Relaxed crystal structures

CuMg2GaSe4 (I-4), relaxed in r2SCAN+rVV10:
{"group": "I-4", "cell": {"a": 5.758, "c": 11.449}, "sites": [["Mg", "2a", 0, 0, 0], ["Mg", "2c", 0, 0.5, 0.25], ["Cu", "2d", 0, 0.5, 0.75], ["Ga", "2b", 0, 0, 0.5], ["Se", "8g", 0.2717, 0.2513, 0.1258]]}

Mg2Cd2TeSe3 (P-4m2), relaxed in r2SCAN+rVV10:
{"group": "P-4m2", "cell": {"a": 4.353, "c": 12.078}, "sites": [["Cd", "2g", 0, 0.5, 0.1443], ["Mg", "2g", 0, 0.5, 0.6151], ["Te", "1a", 0, 0, 0], ["Se", "2f", 0.5, 0.5, 0.2705], ["Se", "1d", 0, 0, 0.5]]}
